Relaxed structures from a DFT study of a vacancy of O in La2O3 (P-3m1)

They can include metastable forms and reference structures, such as a clean host or a free molecule. Learned potentials proposed many of the starting structures, and made any amorphous part.

A periodic cell (La48O71, charge +1, net moment 1 μB), relaxed in HSE06:
119
Lattice="0 13.6321 0 11.8057 -6.816 0 0 -6.816 -12.254" pbc="T T T"
O 9.841 -10.227 -12.228
O 1.966 3.405 -12.228
O 5.903 3.421 -12.214
La 9.87 -7.946 -10.762
La 5.903 -1.162 -10.767
La 1.937 5.686 -10.762
La 11.782 -11.35 -10.733
La 5.903 -7.963 -10.73
La 3.929 -4.565 -10.739
La 7.878 -4.565 -10.739
La 1.985 -1.129 -10.738
La 9.821 -1.129 -10.738
La 0.025 2.282 -10.733
La 3.942 2.287 -10.726
La 7.865 2.287 -10.726
O 7.899 -9.068 -10.079
O 1.952 -5.673 -10.098
O 5.903 -5.702 -10.07
O 9.855 -5.673 -10.098
O 0.018 -2.267 -10.084
O 3.939 -2.292 -10.096
O 7.867 -2.292 -10.096
O 11.788 -2.267 -10.084
O 1.996 1.148 -10.057
O 5.903 1.106 -10.092
O 9.81 1.148 -10.057
O 3.907 4.564 -10.078
O 11.793 -11.352 -8.295
O 9.873 -7.933 -8.315
O 3.931 -4.561 -8.3
O 7.876 -4.561 -8.3
O 5.903 -1.173 -8.321
O 1.986 -1.133 -8.295
O 9.82 -1.133 -8.295
O 0.013 2.28 -8.295
O 5.903 5.625 -8.25
O 1.933 5.699 -8.314
O 3.988 2.304 -8.248
O 7.819 2.304 -8.248
La 9.858 -5.664 -7.65
La 3.932 -2.297 -7.65
La 7.874 -2.297 -7.65
La 5.903 1.036 -7.69
La 3.85 4.597 -7.685
La 7.957 4.597 -7.685
La 5.903 -5.696 -7.641
La 0.026 -2.265 -7.645
La 11.781 -2.265 -7.645
La 1.984 1.143 -7.636
La 9.822 1.143 -7.636
La 1.948 7.968 -7.65
O 7.87 -6.814 -6.127
O 1.969 -3.408 -6.127
O 5.903 -3.408 -6.127
O 9.837 -3.408 -6.127
O 0 0 -6.127
O 3.936 -0.002 -6.127
O 7.87 -0.002 -6.128
O 1.966 3.408 -6.127
O 9.839 3.408 -6.127
O 0 6.816 -6.127
O 3.937 6.818 -6.127
La 9.822 -7.959 -4.618
La 11.78 -4.552 -4.609
La 3.932 -4.519 -4.604
La 7.874 -4.519 -4.604
La 1.948 -1.152 -4.604
La 9.858 -1.152 -4.604
La 5.903 -1.121 -4.613
La 3.85 2.219 -4.57
La 7.957 2.219 -4.57
La 1.984 5.673 -4.618
La 5.903 5.78 -4.564
La 0.026 9.08 -4.609
O 9.82 -5.683 -3.959
O 3.931 -2.256 -3.954
O 7.876 -2.255 -3.954
O 5.903 1.19 -4.004
O 0.013 4.536 -3.96
O 3.988 4.512 -4.007
O 7.818 4.512 -4.006
O 11.793 4.536 -3.96
O 1.986 7.948 -3.959
O 1.933 1.117 -3.94
O 9.873 1.117 -3.94
O 5.903 7.989 -3.934
O 7.867 -4.524 -2.159
O 11.788 -4.549 -2.171
O 1.952 -1.143 -2.157
O 5.903 -1.114 -2.184
O 9.855 -1.143 -2.156
O 3.907 2.251 -2.176
O 7.899 2.252 -2.176
O 1.996 5.668 -2.197
O 5.903 5.71 -2.163
O 9.811 5.668 -2.197
O 0.018 9.083 -2.171
O 3.94 9.107 -2.159
La 9.821 -5.687 -1.517
La 3.928 -2.251 -1.516
La 7.878 -2.251 -1.516
La 1.937 1.13 -1.493
La 5.903 1.147 -1.524
La 9.87 1.13 -1.493
La 0.025 4.533 -1.521
La 3.941 4.529 -1.528
La 7.865 4.529 -1.528
La 11.782 4.533 -1.521
La 1.986 7.945 -1.517
La 5.903 7.978 -1.487
O 3.939 0 0
O 7.867 0 0
O 1.966 3.411 -0.027
O 5.903 3.394 -0.04
O 9.841 3.411 -0.027
O 0.029 6.816 0
O 3.927 6.816 0
O 7.879 6.816 0
O 11.778 6.816 0

A periodic cell (La48O71, charge +2), relaxed in HSE06:
119
Lattice="0 13.6321 0 11.8057 -6.816 0 0 -6.816 -12.254" pbc="T T T"
O 9.829 -10.223 -12.231
O 7.872 -6.837 -12.221
O 11.771 -6.801 -12.233
O 5.913 -3.407 -12.231
O 3.97 0.015 -12.233
O 7.869 -0.021 -12.221
La 9.826 -7.937 -10.756
La 1.968 -1.073 -10.758
La 5.916 -1.121 -10.756
La 1.968 5.667 -10.765
La 5.954 -7.984 -10.711
La 7.8 -4.563 -10.728
La 11.731 -4.564 -10.724
La 0.011 -4.501 -10.727
La 3.925 -4.501 -10.727
La 9.787 -1.168 -10.711
La 4.01 2.252 -10.724
La 7.941 2.253 -10.728
O 1.968 1.213 -10.167
O 7.87 -9.111 -10.072
O 1.968 -5.681 -10.116
O 5.841 -5.717 -10.118
O 9.788 -5.652 -10.081
O 0.021 -2.258 -10.122
O 3.914 -2.258 -10.122
O 7.871 -2.295 -10.072
O 11.781 -2.279 -10.111
O 9.9 1.1 -10.118
O 5.953 1.164 -10.081
O 3.96 4.537 -10.111
O 5.919 -7.962 -8.288
O 9.838 -7.937 -8.327
O 11.776 -4.552 -8.326
O 0.013 -4.528 -8.328
O 3.922 -4.528 -8.328
O 7.796 -4.547 -8.273
O 1.968 -1.085 -8.318
O 5.904 -1.121 -8.327
O 9.822 -1.146 -8.288
O 3.966 2.264 -8.326
O 7.946 2.269 -8.273
O 1.968 5.643 -8.274
La 11.792 -9.075 -7.697
La 3.949 -2.259 -7.697
La 11.788 -2.285 -7.652
La 1.968 1.196 -7.701
La 3.954 4.531 -7.652
La 1.968 7.926 -7.656
La 5.848 -5.701 -7.631
La 9.791 -5.668 -7.632
La 7.848 -2.265 -7.627
La 5.95 1.148 -7.632
La 9.894 1.115 -7.631
La 7.894 4.551 -7.627
O 0.008 6.842 -6.17
O 3.928 6.842 -6.17
O 7.898 -6.827 -6.126
O 9.83 -3.434 -6.143
O 1.968 -3.345 -6.12
O 5.764 -3.323 -6.076
O 0.028 -0.008 -6.108
O 3.907 -0.008 -6.108
O 7.844 -0.011 -6.126
O 1.968 3.258 -6.103
O 5.912 3.382 -6.143
O 9.978 3.494 -6.076
La 1.968 -1.122 -4.896
La 9.879 -7.966 -4.582
La 7.891 -4.56 -4.608
La 3.93 -4.482 -4.586
La 5.862 -1.15 -4.582
La 9.829 -1.139 -4.625
La 0.032 2.247 -4.587
La 3.903 2.247 -4.587
La 7.851 2.256 -4.608
La 1.968 5.715 -4.615
La 5.913 5.677 -4.625
La 0.005 9.15 -4.586
O 7.863 -2.287 -3.976
O 9.841 1.145 -3.985
O 7.879 4.529 -3.976
O 0.016 4.552 -3.987
O 3.919 4.552 -3.987
O 1.968 7.981 -3.96
O 5.901 7.962 -3.985
O 9.858 -5.686 -3.949
O 5.883 1.13 -3.949
O 0.16 -2.173 -3.782
O 3.776 -2.173 -3.782
O 1.968 0.97 -3.788
O 7.892 -4.565 -2.176
O 11.789 -4.496 -2.166
O 5.947 -1.139 -2.165
O 9.836 -1.138 -2.198
O 11.78 2.247 -2.166
O 3.953 2.32 -2.166
O 7.849 2.251 -2.176
O 1.968 5.721 -2.168
O 5.905 5.678 -2.198
O 9.794 5.677 -2.165
O 3.961 9.063 -2.166
La 9.856 -5.688 -1.534
La 7.894 -2.289 -1.533
La 11.801 -2.239 -1.538
La 5.885 1.128 -1.534
La 9.818 1.118 -1.537
La 7.847 4.527 -1.533
La 3.94 4.577 -1.538
La 5.923 7.934 -1.537
La 1.968 7.988 -1.539
La 4.057 -2.332 -1.412
La 1.968 1.28 -1.417
La 11.684 4.484 -1.412
O 0.201 -0.107 -0.219
O 3.734 -0.107 -0.219
O 1.968 10.492 -0.233
O 5.868 -3.381 -0.065
O 1.968 3.361 -0.072
O 9.874 3.436 -0.065

A periodic cell (La48O71, charge -2, net moment 2 μB), relaxed in HSE06:
119
Lattice="0 13.6321 0 11.8057 -6.816 0 0 -6.816 -12.254" pbc="T T T"
O 9.854 -10.204 -12.232
O 4.02 -6.767 -12.205
O 7.879 -6.828 -12.24
O 11.799 -6.825 -12.229
O 1.968 -3.352 -12.205
O 5.886 -3.388 -12.232
O 9.799 -3.43 -12.218
O 3.942 -0.009 -12.229
O 7.862 -0.012 -12.24
O 11.72 0.049 -12.205
O 1.968 3.29 -12.197
O 5.941 3.386 -12.217
La 1.968 5.682 -10.807
La 11.8 -11.365 -10.746
La 9.844 -7.956 -10.723
La 5.897 -7.945 -10.748
La 3.941 -4.548 -10.746
La 7.884 -4.54 -10.736
La 1.968 -1.151 -10.713
La 5.897 -1.14 -10.723
La 9.843 -1.129 -10.748
La 0.016 2.267 -10.746
La 3.919 2.267 -10.746
La 7.857 2.276 -10.736
O 7.876 -9.086 -10.073
O 1.968 -5.683 -10.107
O 5.919 -5.67 -10.069
O 9.844 -5.688 -10.073
O 7.865 -2.27 -10.073
O 5.897 1.128 -10.072
O 9.822 1.146 -10.069
O 0.008 4.544 -10.107
O 3.927 4.544 -10.107
O -0.001 -2.271 -10.047
O 3.936 -2.271 -10.046
O 1.968 1.111 -10.041
O 5.896 -7.952 -8.31
O 9.84 -7.955 -8.284
O 0.002 -4.551 -8.301
O 3.933 -4.551 -8.301
O 7.884 -4.542 -8.305
O 1.968 -1.148 -8.25
O 5.901 -1.138 -8.283
O 9.845 -1.136 -8.31
O 0.007 2.276 -8.3
O 3.929 2.276 -8.299
O 7.857 2.274 -8.305
O 1.968 5.684 -8.331
La 0.015 4.55 -7.659
La 3.92 4.55 -7.659
La 1.968 7.942 -7.658
La 11.798 -9.102 -7.616
La 5.912 -5.675 -7.645
La 9.846 -5.678 -7.641
La 3.943 -2.286 -7.616
La 7.876 -2.274 -7.641
La 1.968 1.137 -7.619
La 5.895 1.138 -7.641
La 9.829 1.141 -7.645
La 7.865 4.542 -7.641
O 5.933 -3.433 -6.177
O 9.808 3.383 -6.176
O 1.968 3.453 -6.176
O 7.848 -6.807 -6.145
O 11.751 -6.779 -6.128
O 1.968 -3.481 -6.128
O 9.822 -3.398 -6.139
O 3.989 0.037 -6.128
O 7.893 0.009 -6.144
O 5.919 3.418 -6.139
O 0.007 6.79 -6.144
O 3.928 6.79 -6.144
La 9.851 -7.92 -4.593
La 3.898 -4.554 -4.593
La 11.784 -4.569 -4.593
La 7.845 -4.53 -4.611
La 1.968 -1.136 -4.565
La 5.89 -1.104 -4.593
La 9.841 -1.138 -4.616
La 3.957 2.247 -4.593
La 7.896 2.286 -4.612
La 1.968 5.649 -4.616
La 5.9 5.677 -4.616
La 0.037 9.079 -4.593
O 9.791 -5.654 -3.955
O 4.009 -2.316 -4.02
O 7.875 -2.268 -3.964
O 11.8 -2.272 -3.959
O 9.839 1.129 -3.962
O 1.967 1.22 -4.018
O 5.95 1.162 -3.955
O 3.941 4.544 -3.959
O 7.867 4.548 -3.963
O 11.732 4.5 -4.02
O 1.968 7.895 -3.952
O 5.902 7.945 -3.962
O 7.879 -4.546 -2.158
O 5.943 -1.163 -2.163
O 9.839 -1.135 -2.173
O 11.762 2.246 -2.161
O 0.005 2.318 -2.16
O 3.93 2.318 -2.16
O 7.861 2.27 -2.158
O 1.968 5.686 -2.164
O 5.902 5.681 -2.173
O 9.798 5.654 -2.163
O 3.979 9.062 -2.161
La 3.929 -2.271 -1.577
La 1.968 1.12 -1.579
La 0.006 11.361 -1.578
La 9.886 -5.707 -1.527
La 7.885 -2.285 -1.512
La 5.855 1.108 -1.527
La 9.815 1.132 -1.512
La 7.856 4.531 -1.512
La 0.009 4.564 -1.51
La 3.926 4.564 -1.51
La 5.926 7.948 -1.512
La 1.968 7.999 -1.525

A periodic cell (La48O71, charge -1, net moment 1 μB), relaxed in HSE06:
119
Lattice="0 13.6321 0 11.8057 -6.816 0 0 -6.816 -12.254" pbc="T T T"
O 9.834 -10.165 -12.224
O 3.978 -6.828 -12.233
O 7.884 -6.817 -12.239
O 9.815 -3.45 -12.224
O 1.972 -3.349 -12.223
O 3.923 -0.001 -12.239
O 7.828 -0.012 -12.233
O 1.991 3.366 -12.224
La 3.924 -4.548 -10.752
La 7.883 2.268 -10.752
La 5.915 -7.954 -10.736
La 9.832 -7.943 -10.723
La 7.874 -4.556 -10.734
La 0 -4.477 -10.704
La 9.791 -1.163 -10.706
La 1.974 -1.127 -10.723
La 5.891 -1.138 -10.736
La 0 2.291 -10.74
La 3.932 2.26 -10.734
La 2.015 5.653 -10.706
O 7.879 -9.089 -10.072
O 1.948 -5.686 -10.091
O 5.901 -5.684 -10.088
O 9.842 -5.674 -10.061
O 3.927 -2.273 -10.072
O 7.842 -2.292 -10.071
O 1.964 1.142 -10.061
O 5.905 1.132 -10.088
O 9.858 1.13 -10.091
O 3.964 4.524 -10.071
O 0 4.565 -10.076
O 0 -2.229 -10.044
O 5.908 -7.956 -8.302
O 9.834 -7.944 -8.27
O 0 -4.523 -8.283
O 3.932 -4.549 -8.32
O 7.865 -4.549 -8.296
O 1.972 -1.128 -8.27
O 5.898 -1.14 -8.302
O 9.821 -1.141 -8.29
O 0 2.285 -8.287
O 3.941 2.267 -8.296
O 7.874 2.267 -8.32
O 1.985 5.675 -8.29
La 5.897 -5.692 -7.652
La 5.91 1.124 -7.652
La 9.831 1.143 -7.652
La 1.975 7.959 -7.652
La 9.833 -5.666 -7.631
La 0 -2.256 -7.613
La 3.93 -2.277 -7.632
La 7.86 -2.279 -7.633
La 1.973 1.15 -7.631
La 0 4.548 -7.633
La 3.946 4.537 -7.633
La 7.876 4.539 -7.633
O 1.998 -3.446 -6.156
O 9.809 -3.387 -6.156
O 1.997 3.429 -6.156
O 9.809 3.37 -6.156
O 7.825 -6.805 -6.14
O 5.891 -3.406 -6.133
O 0 0.007 -6.131
O 3.982 0.011 -6.14
O 7.859 0.009 -6.146
O 5.915 3.41 -6.133
O 0 6.809 -6.14
O 3.948 6.825 -6.146
La 9.882 -7.922 -4.581
La 3.92 -4.535 -4.613
La 7.822 -4.52 -4.629
La 9.836 -1.154 -4.619
La 1.924 -1.106 -4.581
La 5.885 -1.119 -4.612
La 0 2.214 -4.582
La 3.984 2.296 -4.629
La 7.886 2.281 -4.613
La 1.971 5.662 -4.619
La 5.921 5.697 -4.612
La 0 9.031 -4.636
O 9.751 -5.63 -4.005
O 3.934 -2.269 -3.967
O 7.861 -2.256 -3.965
O 9.832 1.119 -3.965
O 2.055 1.186 -4.004
O 0 4.54 -3.981
O 7.872 4.548 -3.967
O 3.946 4.56 -3.965
O 1.975 7.935 -3.965
O 0 11.26 -4.022
O 5.92 1.14 -3.95
O 5.886 7.956 -3.95
O 7.852 -4.529 -2.17
O 2.034 -1.178 -2.161
O 5.911 -1.128 -2.17
O 9.834 -1.132 -2.182
O 3.954 2.287 -2.17
O 7.873 2.266 -2.168
O 0 2.351 -2.161
O 9.772 5.638 -2.161
O 1.972 5.684 -2.182
O 5.895 5.688 -2.17
O 0 9.063 -2.185
O 3.933 9.082 -2.168
La 9.848 -5.687 -1.603
La 1.958 1.129 -1.603
La 0 11.366 -1.608
La 3.96 -2.282 -1.514
La 7.877 -2.268 -1.517
La 5.9 1.138 -1.512
La 9.84 1.137 -1.516
La 3.93 4.548 -1.517
La 7.847 4.534 -1.514
La 0 4.57 -1.516
La 1.966 7.953 -1.516
La 5.906 7.954 -1.512
O 5.922 -3.411 0
O 5.884 3.405 -0.001
O 0 6.834 0

A periodic cell (La48O71, charge +1, net moment 1 μB), relaxed in HSE06:
119
Lattice="0 13.6321 0 11.8057 -6.816 0 0 -6.816 -12.254" pbc="T T T"
O 7.87 -6.817 -12.25
O 7.872 -0.001 -12.25
La 9.833 -7.938 -10.753
La 1.968 -1.1 -10.755
La 5.91 -1.122 -10.753
La 1.968 5.676 -10.751
La 5.918 -7.961 -10.731
La 0.011 -4.527 -10.739
La 3.926 -4.527 -10.739
La 7.834 -4.546 -10.738
La 11.775 -4.542 -10.738
La 9.824 -1.145 -10.731
La 3.968 2.274 -10.738
La 7.908 2.27 -10.738
O 7.868 -9.091 -10.089
O 1.968 -5.682 -10.09
O 5.876 -5.69 -10.102
O 9.814 -5.657 -10.094
O 0.01 -2.263 -10.116
O 3.926 -2.263 -10.116
O 7.874 -2.275 -10.089
O 11.797 -2.271 -10.087
O 9.866 1.126 -10.102
O 1.968 1.175 -10.129
O 5.928 1.159 -10.094
O 3.945 4.545 -10.087
O 5.911 -7.951 -8.297
O 9.84 -7.937 -8.321
O 0.009 -4.532 -8.315
O 3.928 -4.532 -8.315
O 7.835 -4.538 -8.294
O 11.791 -4.547 -8.314
O 1.968 -1.108 -8.328
O 5.902 -1.121 -8.321
O 9.832 -1.135 -8.297
O 3.951 2.269 -8.314
O 7.907 2.278 -8.294
O 1.968 5.665 -8.279
La 11.802 -9.077 -7.68
La 3.94 -2.261 -7.68
La 1.968 1.166 -7.678
La 1.968 7.941 -7.651
La 5.877 -5.684 -7.642
La 9.813 -5.666 -7.647
La 7.861 -2.26 -7.644
La 11.796 -2.276 -7.648
La 5.93 1.15 -7.647
La 9.865 1.132 -7.642
La 3.946 4.54 -7.649
La 7.881 4.556 -7.644
O 7.882 -6.813 -6.136
O 1.968 -3.359 -6.122
O 5.835 -3.36 -6.106
O 9.831 -3.416 -6.141
O 0.025 -0.008 -6.116
O 3.912 -0.008 -6.116
O 7.86 0.003 -6.136
O 1.968 3.331 -6.115
O 5.912 3.4 -6.141
O 9.907 3.456 -6.106
O -0.001 6.835 -6.147
O 3.937 6.835 -6.147
La 1.968 -1.127 -4.762
La 9.861 -7.955 -4.602
La 3.934 -4.509 -4.604
La 7.88 -4.544 -4.613
La 5.881 -1.139 -4.602
La 9.835 -1.131 -4.622
La 0.018 2.262 -4.603
La 3.918 2.262 -4.603
La 7.862 2.272 -4.613
La 1.968 5.699 -4.614
La 5.908 5.685 -4.622
La 0.002 9.123 -4.604
O 9.846 -5.677 -3.958
O 7.866 -2.271 -3.969
O 5.896 1.139 -3.958
O 9.84 1.146 -3.972
O 0.007 4.55 -3.975
O 3.929 4.55 -3.975
O 7.876 4.545 -3.969
O 1.968 7.967 -3.963
O 5.902 7.962 -3.972
O 3.863 -2.223 -3.869
O 1.968 1.063 -3.871
O 0.074 11.409 -3.869
O 7.877 -4.545 -2.175
O 11.801 -4.521 -2.173
O 5.918 -1.133 -2.174
O 9.838 -1.132 -2.188
O 3.941 2.295 -2.173
O 7.865 2.271 -2.175
O 11.796 2.269 -2.173
O 1.968 5.698 -2.169
O 5.904 5.684 -2.188
O 9.824 5.683 -2.174
O 3.946 9.085 -2.173
La 9.844 -5.679 -1.527
La 3.995 -2.298 -1.475
La 7.879 -2.271 -1.53
La 11.801 -2.256 -1.531
La 5.898 1.137 -1.527
La 9.832 1.133 -1.531
La 1.968 1.213 -1.476
La 7.863 4.545 -1.53
La 11.747 4.518 -1.475
La 3.941 4.56 -1.531
La 5.91 7.949 -1.531
La 1.968 7.972 -1.53
O 0.083 -0.041 -0.09
O 3.854 -0.041 -0.09
O 1.968 10.342 -0.099
O 5.857 -3.372 -0.04
O 9.831 -3.404 0
O 11.791 0.013 0.001
O 1.968 3.353 -0.042
O 5.911 3.412 0
O 9.885 3.444 -0.04
O 3.951 6.829 0.001

A periodic cell (La48O71, charge +2), relaxed in HSE06:
119
Lattice="0 13.6321 0 11.8057 -6.816 0 0 -6.816 -12.254" pbc="T T T"
O 9.771 -10.237 -12.182
O 2.037 3.395 -12.181
O 5.904 3.452 -12.165
La 9.878 -7.96 -10.771
La 5.904 -1.141 -10.763
La 1.93 5.672 -10.771
La 11.749 -11.368 -10.738
La 5.904 -7.959 -10.712
La 3.933 -4.573 -10.735
La 7.875 -4.573 -10.735
La 2.007 -1.13 -10.743
La 9.8 -1.13 -10.743
La 0.058 2.264 -10.738
La 3.96 2.319 -10.701
La 7.847 2.319 -10.701
O 1.946 -5.677 -10.139
O 9.862 -5.677 -10.139
O 0.027 -2.282 -10.124
O 3.955 -2.297 -10.098
O 7.853 -2.297 -10.098
O 11.78 -2.282 -10.124
O 7.895 -9.05 -10.017
O 5.904 -5.729 -10.015
O 5.904 1.12 -10.028
O 2.049 1.161 -10.029
O 9.758 1.161 -10.029
O 3.913 4.582 -10.016
O 11.787 -11.364 -8.327
O 9.905 -7.926 -8.335
O 3.923 -4.562 -8.303
O 7.885 -4.562 -8.303
O 5.904 -1.181 -8.305
O 1.983 -1.139 -8.317
O 9.825 -1.139 -8.318
O 0.02 2.268 -8.327
O 1.902 5.707 -8.335
O 4.04 2.344 -8.06
O 7.767 2.344 -8.06
O 5.904 5.57 -8.032
La 9.868 -5.658 -7.661
La 0.04 -2.283 -7.657
La 3.92 -2.302 -7.652
La 7.887 -2.302 -7.652
La 11.767 -2.283 -7.657
La 5.904 0.982 -7.651
La 1.939 7.974 -7.661
La 5.904 -5.671 -7.62
La 1.975 1.126 -7.623
La 9.833 1.126 -7.623
La 3.785 4.64 -7.646
La 8.023 4.64 -7.646
O 7.936 -6.759 -6.126
O 1.945 -3.408 -6.127
O 5.904 -3.408 -6.127
O 9.863 -3.408 -6.127
O 3.871 -0.056 -6.128
O 7.936 -0.056 -6.128
O 0.001 0 -6.127
O 1.881 3.408 -6.127
O 9.926 3.408 -6.127
O 0.001 6.816 -6.127
O 3.871 6.873 -6.126
La 9.833 -7.942 -4.632
La 3.92 -4.514 -4.602
La 7.887 -4.514 -4.602
La 11.767 -4.533 -4.597
La 1.939 -1.158 -4.593
La 9.868 -1.158 -4.593
La 5.904 -1.144 -4.635
La 3.785 2.176 -4.609
La 8.023 2.176 -4.609
La 1.974 5.69 -4.632
La 5.904 5.834 -4.604
La 0.04 9.099 -4.598
O 5.904 1.246 -4.222
O 4.04 4.472 -4.195
O 7.767 4.472 -4.195
O 3.922 -2.254 -3.951
O 7.885 -2.254 -3.951
O 9.825 -5.676 -3.937
O 1.902 1.11 -3.919
O 9.905 1.11 -3.919
O 0.02 4.548 -3.928
O 11.787 4.548 -3.928
O 1.982 7.956 -3.937
O 5.904 7.997 -3.949
O 7.853 -4.519 -2.157
O 5.904 -1.087 -2.24
O 3.913 2.235 -2.238
O 7.895 2.235 -2.238
O 2.049 5.655 -2.226
O 5.904 5.696 -2.227
O 9.758 5.656 -2.226
O 3.955 9.113 -2.157
O 11.78 -4.534 -2.131
O 1.946 -1.139 -2.115
O 9.862 -1.139 -2.115
O 0.027 9.098 -2.131
La 3.96 4.497 -1.554
La 7.847 4.497 -1.554
La 9.8 -5.685 -1.512
La 3.933 -2.243 -1.52
La 7.875 -2.243 -1.52
La 1.93 1.145 -1.484
La 5.904 1.144 -1.542
La 9.878 1.145 -1.484
La 0.058 4.553 -1.517
La 11.749 4.553 -1.517
La 2.007 7.947 -1.512
La 5.904 7.958 -1.491
O 2.037 3.421 -0.073
O 5.904 3.364 -0.089
O 9.771 3.421 -0.073
O 4.007 0 0
O 7.8 0 0
O 0.088 6.816 0
O 3.978 6.816 -0.001
O 7.829 6.816 0
O 11.719 6.816 0

A periodic cell (La48O71), relaxed in HSE06:
119
Lattice="0 13.6321 0 11.8057 -6.816 0 0 -6.816 -12.254" pbc="T T T"
O 5.904 -10.223 -12.251
O 9.857 -10.231 -12.247
O 1.95 3.401 -12.247
La 9.858 -7.943 -10.752
La 5.904 -1.162 -10.759
La 1.949 5.689 -10.752
La 11.799 -11.349 -10.734
La 5.904 -7.957 -10.746
La 3.933 -4.553 -10.741
La 7.874 -4.553 -10.741
La 1.972 -1.131 -10.737
La 9.835 -1.131 -10.737
La 0.008 2.283 -10.735
La 3.931 2.271 -10.744
La 7.877 2.271 -10.744
O 7.89 -9.08 -10.109
O 1.963 -5.672 -10.091
O 5.904 -5.687 -10.091
O 9.844 -5.672 -10.091
O 0.008 -2.268 -10.079
O 3.932 -2.281 -10.096
O 7.875 -2.281 -10.096
O 11.799 -2.268 -10.079
O 1.97 1.14 -10.074
O 5.904 1.113 -10.122
O 9.837 1.14 -10.074
O 3.917 4.552 -10.11
O 11.802 -11.353 -8.292
O 5.904 -7.971 -8.315
O 9.866 -7.933 -8.31
O 3.937 -4.552 -8.306
O 7.87 -4.552 -8.306
O 5.904 -1.172 -8.324
O 1.978 -1.132 -8.296
O 9.83 -1.132 -8.296
O 0.005 2.279 -8.292
O 3.954 2.279 -8.311
O 7.854 2.279 -8.311
O 1.941 5.699 -8.31
La 5.903 1.083 -7.693
La 3.894 4.567 -7.689
La 7.913 4.567 -7.689
La 5.904 -5.694 -7.647
La 9.845 -5.67 -7.646
La 0.012 -2.264 -7.642
La 3.935 -2.285 -7.647
La 7.872 -2.285 -7.647
La 11.795 -2.264 -7.641
La 1.978 1.143 -7.642
La 9.829 1.143 -7.642
La 1.962 7.962 -7.645
O 7.872 -6.797 -6.127
O 1.977 -3.408 -6.127
O 5.904 -3.408 -6.127
O 9.83 -3.408 -6.127
O 0.001 0 -6.127
O 3.935 -0.019 -6.127
O 7.871 -0.019 -6.127
O 1.957 3.408 -6.127
O 9.85 3.408 -6.127
O 0.001 6.816 -6.127
O 3.935 6.836 -6.128
La 9.829 -7.958 -4.612
La 11.795 -4.551 -4.613
La 3.935 -4.531 -4.607
La 7.872 -4.531 -4.607
La 1.962 -1.145 -4.609
La 5.904 -1.121 -4.607
La 9.845 -1.145 -4.609
La 3.894 2.249 -4.566
La 7.913 2.249 -4.566
La 1.978 5.674 -4.612
La 5.904 5.734 -4.561
La 0.012 9.081 -4.613
O 9.829 -5.683 -3.959
O 0.005 4.537 -3.962
O 11.802 4.538 -3.962
O 1.978 7.949 -3.959
O 3.937 -2.264 -3.949
O 7.87 -2.264 -3.949
O 1.942 1.118 -3.945
O 9.866 1.118 -3.945
O 5.904 1.156 -3.94
O 3.954 4.537 -3.943
O 7.854 4.537 -3.943
O 5.904 7.989 -3.931
O 7.875 -4.535 -2.158
O 11.799 -4.548 -2.176
O 1.963 -1.143 -2.164
O 5.904 -1.128 -2.164
O 9.844 -1.143 -2.164
O 1.97 5.676 -2.181
O 9.837 5.676 -2.181
O 0.008 9.084 -2.176
O 3.932 9.098 -2.159
O 3.917 2.265 -2.145
O 7.89 2.265 -2.145
O 5.904 5.704 -2.132
La 9.835 -5.685 -1.518
La 3.933 -2.263 -1.514
La 7.874 -2.263 -1.514
La 1.949 1.127 -1.502
La 5.904 1.141 -1.508
La 9.858 1.127 -1.503
La 0.008 4.533 -1.52
La 3.931 4.545 -1.511
La 7.877 4.545 -1.511
La 11.799 4.533 -1.52
La 1.972 7.947 -1.518
La 5.904 7.978 -1.496
O 0 0 0
O 3.93 0 0
O 7.877 0 0
O 1.95 3.415 -0.008
O 5.904 3.408 -0.004
O 9.857 3.415 -0.008
O 0.002 6.816 0
O 3.904 6.816 -0.001
O 7.903 6.816 0
